Relaxed surfaces of InS (I4/mmm)

Miller indices refer to the conventional cell with roughly a = 4.0 Å, c = 11.1 Å. A slab's termination, or an adsorbate's site, needn't be the most stable one. Unless it was free, the lattice is the bulk crystal's, which may come from another functional.

A (211) slab (14 In and 14 S atoms), relaxed in r2SCAN+rVV10 with the first 10 atoms held:
28
Lattice="6.274 0 0 2.5215 8.0246 0 0 0 26.0604" pbc="T T F"
In 7.552 5.487 11.063
In 3.765 6.65 11.497
S 6.023 7.706 11.89
S 6.545 1.105 12.42
In 2.529 2.16 12.814
In 5.016 3.323 13.247
S 7.274 4.379 13.64
S 4.043 5.802 14.17
In 6.301 6.858 14.564
In 8.788 8.021 14.997
S 6.699 3.048 7.053
In 2.452 4.311 7.852
In 5.189 4.895 8.108
S 7.248 6.316 8.347
S 4.147 7.689 8.892
In 6.43 1.703 9.257
In 3.799 0.749 9.517
S 2.222 2.972 10.137
S 5.269 4.436 10.684
S 2.275 1.048 15.377
S 5.323 2.512 15.923
In 3.745 4.735 16.543
In 7.388 3.781 16.803
S 5.919 5.82 17.169
S 2.818 7.192 17.713
In 2.355 0.589 17.952
In 5.093 1.173 18.208
S 0.845 2.435 19.008

A (110) slab (12 In and 12 S atoms), relaxed in r2SCAN+rVV10 with the first 8 atoms held:
24
Lattice="5.6027 0 0 -2.8013 5.6138 0 0 0 28.3467" pbc="T T F"
In 0 1.39 12.773
S 2.801 1.7 12.773
S 0 3.913 12.773
In 2.801 4.224 12.773
In 2.801 1.39 15.574
S 0 1.7 15.574
S 2.801 3.913 15.574
In 0 4.224 15.574
S 2.801 1.717 7.164
S 0 3.897 7.164
In 0 1.409 7.335
In 2.801 4.205 7.335
In 2.801 1.39 9.894
In 0 4.223 9.894
S 0 1.685 9.99
S 2.801 3.928 9.99
S 2.801 1.685 18.357
S 0 3.928 18.357
In 0 1.39 18.452
In 2.801 4.223 18.452
In 2.801 1.409 21.012
In 0 4.205 21.012
S 0 1.717 21.183
S 2.801 3.897 21.183

A (101) slab (8 In and 8 S atoms), relaxed in r2SCAN+rVV10 with the first 6 atoms held:
16
Lattice="3.9617 0 0 -1.9808 5.953 0 0 0 28.1521" pbc="T T F"
In 1.981 2.006 11.746
In 1.981 4.627 12.671
S 0 1.054 13.51
S 0 4.261 14.642
In 1.981 0.688 15.482
In 1.981 3.309 16.406
S 1.981 1.146 7.07
In 1.981 3.346 8.284
In 0 0.202 8.471
S 0 2.447 9.756
S 0 5.619 10.856
S 1.981 5.649 17.296
S 0 2.868 18.396
In 0 5.112 19.681
In 1.981 1.969 19.868
S 1.981 4.169 21.082

A (310) slab (18 In and 18 S atoms), relaxed in r2SCAN+rVV10 with the first 12 atoms held:
36
Lattice="8.4114 0 0 -0.9181 8.3612 0 0 0 24.3624" pbc="T T F"
In -0.005 1.871 10.928
S 1.679 3.75 10.928
S 3.949 6.283 10.928
In 5.633 8.162 10.928
S 4.478 1.242 12.181
S 6.747 3.775 12.181
In 0.02 5.654 12.181
In 1.875 7.724 12.181
S 1.135 1.266 13.434
In 2.819 3.146 13.434
In 4.674 5.216 13.434
S 6.358 7.095 13.434
S 2.61 2.783 7.103
S 5.012 5.463 7.103
In 0.866 1.103 7.498
In 6.492 7.38 7.498
S 5.39 0.38 8.394
S 7.704 2.962 8.394
In 1.223 4.556 8.453
In 3.098 6.648 8.453
In 3.798 2.257 9.503
In 5.664 4.339 9.503
S 2.072 0.396 9.705
S 7.326 6.259 9.705
S 0.742 4.621 14.657
S 2.981 7.119 14.657
In 5.561 0.678 14.86
In 7.427 2.759 14.86
In 1.59 0.461 15.909
In 7.209 6.73 15.909
S 3.521 2.055 15.969
S 5.835 4.637 15.969
In 1.948 3.914 16.865
In 3.815 5.998 16.865
S 0.204 2.233 17.259
S 5.295 7.915 17.259

A (001) slab (6 In and 6 S atoms), relaxed in r2SCAN+rVV10 with the first 4 atoms held:
12
Lattice="3.9617 0 0 0 3.9617 0 0 0 28.4018" pbc="T T F"
In 1.981 1.981 12.784
S 0 0 13.094
S 1.981 1.981 15.307
In 0 0 15.618
S 1.981 1.981 7.027
In 0 0 7.129
S 0 0 9.657
In 1.981 1.981 9.938
In 0 0 18.464
S 1.981 1.981 18.745
In 1.981 1.981 21.273
S 0 0 21.374

A (001) slab (6 In and 6 S atoms), relaxed in r2SCAN+rVV10 with the first 4 atoms held:
12
Lattice="3.9617 0 0 0 3.9617 0 0 0 28.4018" pbc="T T F"
In 1.981 1.981 12.784
S 0 0 13.094
S 1.981 1.981 15.307
In 0 0 15.618
In 0 0 7.199
S 1.981 1.981 7.231
S 0 0 9.744
In 1.981 1.981 9.963
In 0 0 18.439
S 1.981 1.981 18.658
S 0 0 21.171
In 1.981 1.981 21.203

A (110) slab (16 In and 16 S atoms), relaxed in r2SCAN+rVV10 with the first 8 atoms held:
32
Lattice="5.6027 0 0 -2.8013 5.6138 0 0 0 33.9494" pbc="T T F"
In 2.801 1.39 15.574
S 0 1.7 15.574
S 2.801 3.913 15.574
In 0 4.224 15.574
In 0 1.39 18.375
S 2.801 1.7 18.375
S 0 3.913 18.375
In 2.801 4.224 18.375
S 2.801 1.719 7.165
S 0 3.895 7.165
In 0 1.409 7.343
In 2.801 4.205 7.343
In 2.801 1.392 9.889
In 0 4.222 9.889
S 0 1.684 9.997
S 2.801 3.93 9.997
In 0 1.391 12.804
S 2.801 1.701 12.764
S 0 3.913 12.764
In 2.801 4.223 12.804
In 2.801 1.391 21.146
In 0 4.223 21.146
S 0 1.701 21.186
S 2.801 3.913 21.186
S 2.801 1.684 23.952
S 0 3.93 23.952
In 0 1.392 24.06
In 2.801 4.222 24.06
In 2.801 1.409 26.607
In 0 4.205 26.607
S 0 1.719 26.784
S 2.801 3.895 26.784

A (211) slab (20 In and 20 S atoms), relaxed in r2SCAN+rVV10 with the first 14 atoms held:
40
Lattice="6.274 0 0 2.5215 8.0246 0 0 0 31.3106" pbc="T T F"
In 2.529 2.16 12.814
In 5.016 3.323 13.247
S 7.274 4.379 13.64
S 4.043 5.802 14.17
In 6.301 6.858 14.564
In 8.788 8.021 14.997
S 2.251 1.052 15.39
S 5.294 2.476 15.92
In 1.278 3.531 16.314
In 3.765 4.694 16.747
S 6.023 5.75 17.14
S 2.792 7.173 17.67
In 2.529 0.205 18.064
In 5.016 1.368 18.497
S 6.731 3.068 7.029
In 2.466 4.344 7.868
In 5.213 4.901 8.079
S 7.25 6.341 8.327
S 4.167 7.721 8.862
In 6.443 1.739 9.23
In 3.829 0.764 9.535
S 2.227 2.985 10.135
S 5.269 4.454 10.672
In 7.53 5.501 11.108
In 3.768 6.703 11.362
S 6.054 7.727 11.897
S 6.561 1.085 12.433
S 0.984 2.443 18.878
S 4.012 3.825 19.414
In 6.298 4.85 19.949
In 2.536 6.051 20.202
S 4.797 7.098 20.638
S 5.317 0.543 21.175
In 3.716 2.764 21.776
In 1.102 1.789 22.081
S 5.899 3.832 22.448
S 2.817 5.211 22.984
In 4.853 6.652 23.231
In 7.601 7.208 23.443
S 0.814 0.46 24.281

A (105) slab (14 In and 14 S atoms), relaxed in r2SCAN+rVV10 with the first 12 atoms held:
28
Lattice="3.9617 0 0 -1.9808 11.3846 0 0 0 28.9631" pbc="T T F"
In 0 6.222 11.784
S 0 10.913 12.025
S 1.981 4.652 13.031
In 1.981 9.343 13.272
In 0 2.775 13.737
S 0 7.466 13.979
S 1.981 1.205 14.984
In 1.981 5.896 15.226
In 1.981 10.713 15.691
S 0 4.02 15.932
S 0 9.143 16.938
In 1.981 2.449 17.18
S 0 3.46 7.258
In 1.981 1.959 8.174
S 0 0.361 8.919
In 0 4.56 9.537
In 0 9.403 9.5
S 1.981 3.071 10.397
S 1.981 7.965 11.131
In 0 1.166 11.434
In 1.981 7.505 17.529
S 0 0.706 17.832
S 0 5.6 18.566
In 1.981 4.112 19.426
In 0 10.653 19.463
S 1.981 8.31 20.044
In 0 6.712 20.789
S 1.981 5.212 21.705

A (103) slab (12 In and 12 S atoms), relaxed in r2SCAN+rVV10 with the first 10 atoms held:
24
Lattice="3.9617 0 0 -1.9808 8.1749 0 0 0 29.9634" pbc="T T F"
In 0 5.785 11.911
In 0 0.996 12.611
S 1.981 4.558 13.497
S 0 7.518 13.746
In 0 2.905 14.632
In 1.981 6.291 15.332
S 1.981 1.678 16.218
S 0 4.638 16.466
In 0 0.025 17.352
In 1.981 3.411 18.052
S 0 2.51 7.807
S 1.981 5.203 8.005
In 0 6.662 8.336
In 1.981 1.167 8.564
In 0 3.756 10.015
S 1.981 2.176 10.905
S 1.981 7.334 10.861
S 0 1.862 19.103
S 0 7.02 19.058
In 1.981 5.44 19.949
In 0 8.029 21.4
In 1.981 2.534 21.628
S 0 3.993 21.958
S 1.981 6.686 22.157

A (109) slab (18 In and 18 S atoms), relaxed in r2SCAN+rVV10 with the first 16 atoms held:
36
Lattice="3.9617 0 0 -1.9808 18.6906 0 0 0 26.565" pbc="T T F"
In 0 7.568 11.038
S 0 15.884 11.066
S 1.981 5.772 11.93
In 1.981 14.088 11.957
In 0 3.79 12.228
S 0 12.105 12.255
S 1.981 1.994 13.12
In 1.981 10.309 13.147
In 0 0.011 13.418
S 0 8.326 13.445
In 1.981 6.53 14.337
S 0 16.905 14.309
S 0 4.548 14.635
In 1.981 14.923 14.608
In 1.981 2.752 15.527
S 0 13.127 15.499
S 0 2.068 7.192
In 1.982 0.388 7.73
S 1.982 17.347 8.063
In -0.001 14.953 8.329
S 1.981 12.84 9.206
In 0.001 2.628 9.66
In 0 11.307 9.912
S 1.981 0.983 10.16
S 1.982 9.45 10.393
In 1.981 17.607 10.751
In 1.981 11.404 15.814
S -0.002 0.87 16.172
S 0 9.337 16.405
In 0 17.704 16.653
In 1.98 7.692 16.905
S 1.981 16.171 17.359
In 0.001 14.057 18.236
S 1.98 11.663 18.502
In -0.001 9.932 18.835
S 1.981 8.253 19.373

A (109) slab (18 In and 18 S atoms), relaxed in r2SCAN+rVV10 with the first 16 atoms held:
36
Lattice="3.9617 0 0 -1.9808 18.6906 0 0 0 26.565" pbc="T T F"
In 0 7.568 11.038
S 0 15.884 11.066
S 1.981 5.772 11.93
In 1.981 14.088 11.957
In 0 3.79 12.228
S 0 12.105 12.255
S 1.981 1.994 13.12
In 1.981 10.309 13.147
In 0 0.011 13.418
S 0 8.326 13.445
In 1.981 6.53 14.337
S 0 16.905 14.309
S 0 4.548 14.635
In 1.981 14.923 14.608
In 1.981 2.752 15.527
S 0 13.127 15.499
S 0.001 2.065 7.181
In 1.982 0.402 7.738
S 1.982 17.359 8.086
In 0.001 14.99 8.298
S 1.982 12.956 9.336
In 0.001 2.65 9.652
In 0.001 11.33 9.925
S 1.982 0.993 10.163
S 1.983 9.527 10.449
In 1.981 17.623 10.762
In 1.981 11.388 15.803
S -0.002 0.793 16.116
S -0.001 9.327 16.402
In -0.001 17.681 16.64
In 1.98 7.67 16.913
S 1.98 16.055 17.229
In -0.001 14.02 18.267
S 1.98 11.652 18.479
In -0.001 9.918 18.827
S 1.98 8.255 19.383

A (107) slab (14 In and 14 S atoms), relaxed in r2SCAN+rVV10 with the first 10 atoms held:
28
Lattice="3.9617 0 0 -1.9808 14.9592 0 0 0 24.5681" pbc="T T F"
In 0 8.407 10.599
In 0 0.02 10.996
S 0 13.026 11.451
S 1.981 6.688 11.63
In 0 4.735 12.086
In 1.981 11.307 12.483
S 0 9.354 12.938
S 1.981 3.016 13.117
In 0 1.063 13.572
In 1.981 7.635 13.969
S 0 2.465 7.123
S 1.981 5.347 7.707
In 1.981 0.97 7.894
In 0 6.652 8.474
S 1.981 14.225 8.522
In 0 11.915 8.8
In 0 3.539 9.455
S 1.981 1.87 10.212
S 1.981 10.16 10.173
S 0 5.882 14.395
S 0 14.172 14.356
In 1.981 12.503 15.113
In 1.981 4.126 15.769
S 0 1.817 16.046
In 1.981 9.39 16.094
In 1.981 0.113 16.674
S 0 10.695 16.862
S 1.981 13.577 17.445
